Relaxed surfaces of MnCo4Al5 (R-3m)

Miller indices refer to the conventional cell with roughly a = 4.1 Å, c = 25.1 Å. A slab's termination, or an adsorbate's site, needn't be the most stable one. Unless it was free, the lattice is the bulk crystal's, which may come from another functional.

A (0001) slab (20 Al, 16 Co and 4 Mn atoms, net moment 11.9 μB), relaxed in r2SCAN:
40
Lattice="4.0651 0 0 0 7.0409 0 0 0 30.9352" pbc="T T F"
Mn 0 0.097 7.271
Al 0 2.568 8.036
Al 2.033 5.653 8.079
Co 2.033 1.073 8.702
Co 0 4.762 8.939
Al 2.033 3.501 9.631
Al 0 7.032 9.784
Co 0 2.344 10.458
Co 2.033 5.846 10.548
Al 2.033 1.168 11.282
Al 0 4.672 11.35
Co 2.033 3.498 12.115
Co 0 7.034 12.16
Al 0 2.34 12.887
Al 2.033 5.849 12.931
Co 2.033 1.162 13.849
Co 0 4.691 13.901
Al 2.033 3.513 14.506
Al 0 7.04 14.552
Mn 0 2.356 15.449
Mn 2.033 5.858 15.486
Al 2.033 1.175 16.383
Al 0 4.701 16.429
Co 2.033 3.524 17.034
Co 0 0.012 17.086
Al 0 2.365 18.004
Al 2.033 5.874 18.048
Co 2.033 1.18 18.775
Co 0 4.717 18.82
Al 2.033 3.542 19.586
Al 0 0.005 19.653
Co 0 2.369 20.387
Co 2.033 5.871 20.477
Al 2.033 1.182 21.151
Al 0 4.714 21.304
Co 2.033 3.452 21.996
Co 0 0.1 22.233
Al 0 2.561 22.857
Al 2.033 5.646 22.899
Mn 2.033 1.076 23.664

A (0001) slab (10 Al, 8 Co and 2 Mn atoms, net moment 3.6 μB), relaxed in r2SCAN with the first 8 atoms held:
20
Lattice="4.0651 0 0 -2.0325 3.5204 0 0 0 29.9874" pbc="T T F"
Co 0 0 12.14
Al 0 2.347 12.884
Co 2.033 1.173 13.887
Al 0 0 14.52
Mn 0 2.347 15.468
Al 2.033 1.173 16.415
Co 0 0 17.048
Al 0 2.347 18.051
Mn 0 0 7.121
Al 0 2.347 8.123
Co 2.033 1.173 8.674
Al 0 0 9.727
Co 0 2.347 10.475
Al 2.033 1.173 11.294
Co 2.033 1.173 18.81
Al 0 0 19.621
Co 0 2.347 20.442
Al 2.033 1.173 21.27
Co 0 0 22.06
Al 0 2.347 22.855

A (11-20) slab (30 Al, 24 Co and 6 Mn atoms, net moment 13.1 μB), relaxed in r2SCAN:
60
Lattice="7.0409 0 0 2.347 8.3276 0 0 0 24.4427" pbc="T T F"
Mn 0 0 6.921
Al 2.416 0.917 6.907
Al 6.972 7.411 6.907
Co 4.737 1.611 7.24
Al 7.059 2.612 7.156
Co 2.369 3.297 7.226
Al 4.694 4.164 7.161
Co 7.019 5.031 7.226
Al 2.329 5.715 7.156
Co 4.651 6.716 7.24
Mn 3.52 0 9.065
Al 5.925 0.912 9.144
Al 3.463 7.415 9.144
Co 1.227 1.61 9.187
Al 3.554 2.575 9.194
Co 5.885 3.326 9.231
Al 1.173 4.164 9.186
Co 3.502 5.002 9.231
Al 5.834 5.752 9.194
Co 8.161 6.718 9.187
Mn 0 0 11.21
Al 2.378 0.927 11.182
Co 4.735 1.599 11.219
Al 7.068 2.571 11.212
Co 2.366 3.333 11.212
Al 4.694 4.164 11.222
Co 7.022 4.995 11.212
Al 2.32 5.757 11.212
Co 4.653 6.728 11.219
Al 7.01 7.4 11.182
Mn 3.52 0 13.233
Co 1.215 1.599 13.224
Al 3.548 2.571 13.231
Co 5.886 3.333 13.231
Al 1.173 4.164 13.22
Co 3.502 4.995 13.231
Al 5.84 5.757 13.231
Co 8.173 6.728 13.224
Al 5.898 0.927 13.261
Al 3.49 7.4 13.261
Al 7.074 2.575 15.248
Co 2.365 3.326 15.212
Co 7.023 5.002 15.212
Al 2.314 5.752 15.248
Al 2.404 0.912 15.299
Co 4.747 1.61 15.256
Al 4.694 4.164 15.257
Co 4.641 6.718 15.256
Al 6.984 7.415 15.299
Mn 0 0 15.377
Co 1.216 1.611 17.203
Co 5.89 3.297 17.217
Co 3.498 5.031 17.217
Co 8.171 6.716 17.203
Al 3.539 2.612 17.287
Al 1.173 4.164 17.282
Al 5.849 5.715 17.287
Mn 3.52 0 17.522
Al 5.937 0.917 17.536
Al 3.451 7.411 17.536

A (1 0 -1 10) slab (30 Al, 24 Co and 6 Mn atoms, net moment 13 μB), relaxed in r2SCAN:
60
Lattice="4.0651 0 0 0 14.3894 0 0 0 24.6546" pbc="T T F"
Al 0 10.242 6.909
Mn 2.033 8.724 7.056
Al 0 13.082 7.124
Co 2.033 0.087 7.277
Al 0 1.514 7.292
Co 2.033 2.964 7.328
Al 0 4.36 7.292
Co 2.033 5.809 7.29
Al 0 7.124 7.252
Co 2.033 11.486 7.396
Al 2.033 1.548 9.229
Co 0 8.683 9.247
Mn 0 11.481 9.166
Al 2.033 13.06 9.179
Co 0 2.956 9.34
Al 2.033 4.383 9.292
Co 0 5.821 9.334
Al 2.033 7.205 9.289
Al 2.033 9.979 9.32
Co 0 0.023 9.38
Co 2.033 11.532 11.249
Mn 2.033 0.017 11.29
Al 0 1.546 11.255
Al 0 4.426 11.281
Co 2.033 5.825 11.331
Al 0 7.245 11.316
Co 2.033 8.65 11.317
Al 0 10.045 11.34
Co 2.033 2.914 11.379
Al 0 12.881 11.354
Co 0 0.026 13.276
Al 2.033 4.448 13.301
Al 2.033 7.285 13.315
Co 0 8.68 13.337
Al 2.033 10.085 13.339
Co 0 11.505 13.324
Al 2.033 1.394 13.4
Mn 0 2.922 13.364
Co 0 5.798 13.405
Al 2.033 12.903 13.373
Co 2.033 2.917 15.275
Al 0 7.35 15.334
Co 2.033 11.508 15.32
Co 2.033 14.374 15.315
Al 0 1.392 15.426
Co 2.033 8.647 15.407
Al 0 10.124 15.366
Al 0 12.947 15.363
Al 0 4.269 15.475
Mn 2.033 5.848 15.488
Co 0 5.843 17.259
Co 0 14.365 17.327
Al 2.033 1.426 17.362
Co 0 2.853 17.378
Al 2.033 10.205 17.402
Co 0 11.52 17.364
Al 2.033 12.969 17.362
Al 2.033 4.247 17.53
Mn 0 8.606 17.599
Al 2.033 7.087 17.746

A (11-23) slab (30 Al, 24 Co and 6 Mn atoms, net moment 15.8 μB), relaxed in r2SCAN with the first 22 atoms held:
60
Lattice="7.0409 0 0 -1.1735 8.572 0 0 0 25.9027" pbc="T T F"
Al 3.52 6.687 10.864
Mn 5.867 7.608 11.089
Al 1.173 8.529 11.314
Co 4.694 0.571 11.464
Al 0 1.546 11.702
Co 2.347 2.269 11.878
Al 4.694 3.081 12.076
Co 0 3.894 12.275
Al 2.347 4.617 12.451
Co 4.694 5.591 12.689
Al 0 6.205 12.839
Mn 2.347 7.126 13.064
Al 4.694 8.047 13.288
Co 1.173 0.089 13.438
Al 3.52 1.064 13.676
Co 5.867 1.787 13.853
Al 1.173 2.599 14.051
Co 3.52 3.412 14.249
Al 5.867 4.135 14.426
Co 1.173 5.109 14.664
Al 3.52 5.724 14.814
Mn 5.867 6.644 15.038
Mn 4.047 7.858 6.928
Al 2.309 0.991 7.371
Co 4.585 1.588 7.707
Al -0.043 2.453 7.77
Co 2.279 3.228 8.039
Al 4.671 4.047 8.128
Co -0.021 4.838 8.37
Al 2.313 5.591 8.487
Al -0.077 7.243 8.684
Co 4.653 6.455 8.81
Mn 2.378 8.112 9.039
Al 5.953 0.383 9.25
Co 1.204 1.069 9.543
Al 3.502 2.025 9.785
Co 5.856 2.712 9.934
Al 1.144 3.568 10.127
Co 3.504 4.367 10.324
Al 5.868 5.087 10.484
Co 1.151 6.081 10.705
Al 1.213 7.528 15.269
Co 3.55 8.175 15.406
Al 0.008 0.589 15.626
Co 2.36 1.306 15.79
Al 4.714 2.101 15.989
Co 0.001 2.969 16.187
Al 2.358 3.653 16.34
Co 4.667 4.582 16.572
Al -0.107 5.297 16.959
Mn 2.256 6.117 17.17
Co 0.006 7.77 17.269
Al 4.71 6.978 17.401
Al 3.542 0.075 17.615
Co 5.873 0.794 17.714
Al 1.171 1.599 17.977
Co 3.559 2.415 18.07
Al 5.875 3.134 18.331
Co 1.316 4.015 18.452
Al 3.61 4.656 18.734

A (10-17) slab (25 Al, 20 Co and 5 Mn atoms, net moment 10.3 μB), relaxed in r2SCAN with the first 18 atoms held:
50
Lattice="4.0651 0 0 -2.0325 11.6972 0 0 0 26.6417" pbc="T T F"
Co 2.033 10.977 11.147
Al 2.033 0.633 11.46
Co 0 2.171 11.591
Al 2.033 3.446 11.983
Mn 0 4.944 12.153
Al 2.033 6.443 12.322
Co 0 7.718 12.714
Al 2.033 9.256 12.845
Co 0 10.61 13.158
Al 0 0.332 13.406
Co 2.033 1.752 13.654
Al 0 3.105 13.967
Co 2.033 4.644 14.098
Al 0 5.918 14.489
Mn 2.033 7.417 14.659
Al 0 8.916 14.829
Co 2.033 10.19 15.22
Al 2.033 0.031 15.351
Al 2.033 1.633 7.148
Mn 0 0.061 7.151
Co 0 2.775 7.823
Al 2.033 4.337 7.775
Co 0 5.682 8.177
Al 2.033 7.066 8.419
Co 0 8.503 8.65
Al 2.033 9.867 8.954
Co 0 11.361 9.004
Al 0 0.96 9.496
Mn 2.033 2.455 9.574
Al 0 3.991 9.842
Co 2.033 5.261 10.231
Al 0 6.792 10.337
Co 2.033 8.147 10.668
Al 0 9.562 10.881
Co 0 1.389 15.633
Al 2.033 2.816 15.889
Co 0 4.191 16.135
Al 2.033 5.564 16.472
Co 0 7.073 16.578
Al 2.033 8.355 16.975
Mn 0 9.899 17.195
Al 2.033 11.484 17.508
Co 2.033 1.056 17.553
Al 0 2.417 17.946
Co 2.033 3.825 18.095
Al 0 5.245 18.393
Co 2.033 6.651 18.637
Al 0 8.018 19.022
Co 2.033 9.545 18.999
Al 0 11.124 19.372
